Relaxed structures from a DFT study of the hcp Ru(10-10) / 6.9 F atoms per nm² / hcp Ru(10-10) junction

They can include metastable forms and reference structures, such as a clean host or a free molecule. Learned potentials proposed many of the starting structures, and made any amorphous part.

One of the parted halves (F2Ru50), relaxed in r2SCAN with the first 20 atoms held:
52
Lattice="6.8862 0 0 3.1517 8.3691 0 0 0 36" pbc="T T F"
Ru 5.835 0.782 25.325
Ru 3.711 2.455 25.325
Ru 1.587 4.129 25.325
Ru 6.349 5.803 25.325
Ru 4.224 7.477 25.325
Ru 1.33 1.618 26.105
Ru 6.092 3.292 26.105
Ru 3.968 4.966 26.105
Ru 8.73 6.64 26.105
Ru 6.606 8.314 26.105
Ru 4.773 1.618 27.667
Ru 2.649 3.292 27.667
Ru 7.411 4.966 27.667
Ru 5.287 6.64 27.667
Ru 3.162 8.314 27.667
Ru 2.392 0.782 28.447
Ru 7.154 2.455 28.447
Ru 5.03 4.129 28.447
Ru 2.906 5.803 28.447
Ru 7.668 7.477 28.447
F 5.872 0.815 16.723
F 1.554 4.102 16.722
Ru 4.801 1.596 18.344
Ru 2.621 3.313 18.343
Ru 7.429 4.961 18.356
Ru 5.287 6.64 18.404
Ru 3.143 8.317 18.357
Ru 2.404 0.803 19.093
Ru 7.154 2.455 19.135
Ru 5.019 4.109 19.093
Ru 2.928 5.844 19.111
Ru 7.645 7.435 19.11
Ru 5.825 0.774 20.619
Ru 3.711 2.455 20.627
Ru 1.596 4.136 20.62
Ru 6.333 5.796 20.631
Ru 4.24 7.484 20.63
Ru 1.333 1.623 21.398
Ru 6.088 3.287 21.398
Ru 3.966 4.964 21.4
Ru 8.73 6.639 21.403
Ru 6.607 8.315 21.401
Ru 4.778 1.612 22.984
Ru 2.644 3.298 22.984
Ru 7.41 4.963 22.979
Ru 5.287 6.64 23
Ru 3.163 8.316 22.979
Ru 2.392 0.784 23.77
Ru 7.154 2.455 23.765
Ru 5.029 4.126 23.77
Ru 2.904 5.807 23.767
Ru 7.669 7.473 23.767

One of the parted halves (F4Ru47, net moment 1.2 μB), relaxed in r2SCAN with the first 20 atoms held:
51
Lattice="6.8862 0 0 3.1517 8.3691 0 0 0 36" pbc="T T F"
Ru 5.824 0.837 6.5
Ru 3.7 2.511 6.5
Ru 1.576 4.185 6.5
Ru 6.338 5.858 6.5
Ru 4.214 7.532 6.5
Ru 3.443 0 7.281
Ru 1.319 1.674 7.281
Ru 6.081 3.348 7.281
Ru 3.957 5.021 7.281
Ru 8.719 6.695 7.281
Ru 0 0 8.842
Ru 4.762 1.674 8.842
Ru 2.638 3.348 8.842
Ru 7.4 5.021 8.842
Ru 5.276 6.695 8.842
Ru 2.381 0.837 9.623
Ru 7.143 2.511 9.623
Ru 5.019 4.185 9.623
Ru 2.895 5.858 9.623
Ru 7.657 7.532 9.623
Ru 5.824 0.837 11.193
Ru 3.719 2.499 11.193
Ru 8.46 4.189 11.174
Ru 6.34 5.854 11.174
Ru 4.195 7.544 11.193
Ru 3.957 5.021 11.936
Ru 1.323 1.679 11.975
Ru 6.09 3.35 11.982
Ru 8.71 6.693 11.982
Ru 6.59 8.364 11.975
Ru 0.026 0.016 13.521
Ru 4.736 1.658 13.521
Ru 2.608 3.342 13.545
Ru 5.306 6.701 13.544
Ru 7.4 5.021 13.571
Ru 2.381 0.836 14.295
Ru 7.123 2.494 14.319
Ru 5.005 4.199 14.318
Ru 2.909 5.845 14.317
Ru 7.677 7.549 14.319
Ru 3.775 2.524 15.781
Ru 1.629 4.106 15.798
Ru 6.285 5.937 15.798
Ru 4.138 7.52 15.781
Ru 6.09 3.416 16.515
Ru 3.957 5.022 16.536
Ru 8.709 6.625 16.516
F 4.8 2.085 17.506
F 3.115 7.955 17.508
F 7.795 3.405 17.659
F 7.004 6.639 17.66

One of the parted halves (Ru50, net moment 4.7 μB), relaxed in r2SCAN with the first 20 atoms held:
50
Lattice="6.8862 0 0 3.1517 8.3691 0 0 0 36" pbc="T T F"
Ru 5.835 0.782 25.325
Ru 3.711 2.455 25.325
Ru 1.587 4.129 25.325
Ru 6.349 5.803 25.325
Ru 4.224 7.477 25.325
Ru 1.33 1.618 26.105
Ru 6.092 3.292 26.105
Ru 3.968 4.966 26.105
Ru 8.73 6.64 26.105
Ru 6.606 8.314 26.105
Ru 4.773 1.618 27.667
Ru 2.649 3.292 27.667
Ru 7.411 4.966 27.667
Ru 5.287 6.64 27.667
Ru 3.162 8.314 27.667
Ru 2.392 0.782 28.447
Ru 7.154 2.455 28.447
Ru 5.03 4.129 28.447
Ru 2.906 5.803 28.447
Ru 7.668 7.477 28.447
Ru 4.772 1.618 18.402
Ru 2.649 3.294 18.402
Ru 7.41 4.965 18.401
Ru 5.287 6.641 18.402
Ru 3.161 8.313 18.401
Ru 2.39 0.781 19.092
Ru 7.154 2.455 19.092
Ru 5.03 4.129 19.092
Ru 2.906 5.804 19.092
Ru 7.668 7.477 19.091
Ru 5.834 0.782 20.629
Ru 3.71 2.456 20.629
Ru 1.587 4.129 20.629
Ru 6.348 5.803 20.629
Ru 4.225 7.476 20.629
Ru 1.329 1.618 21.4
Ru 6.092 3.292 21.401
Ru 3.967 4.966 21.4
Ru 8.73 6.64 21.4
Ru 6.605 8.314 21.401
Ru 4.773 1.618 22.985
Ru 2.648 3.292 22.985
Ru 7.41 4.966 22.985
Ru 5.287 6.64 22.985
Ru 3.162 8.314 22.985
Ru 2.392 0.782 23.764
Ru 7.154 2.455 23.764
Ru 5.03 4.129 23.764
Ru 2.905 5.803 23.764
Ru 7.668 7.477 23.764
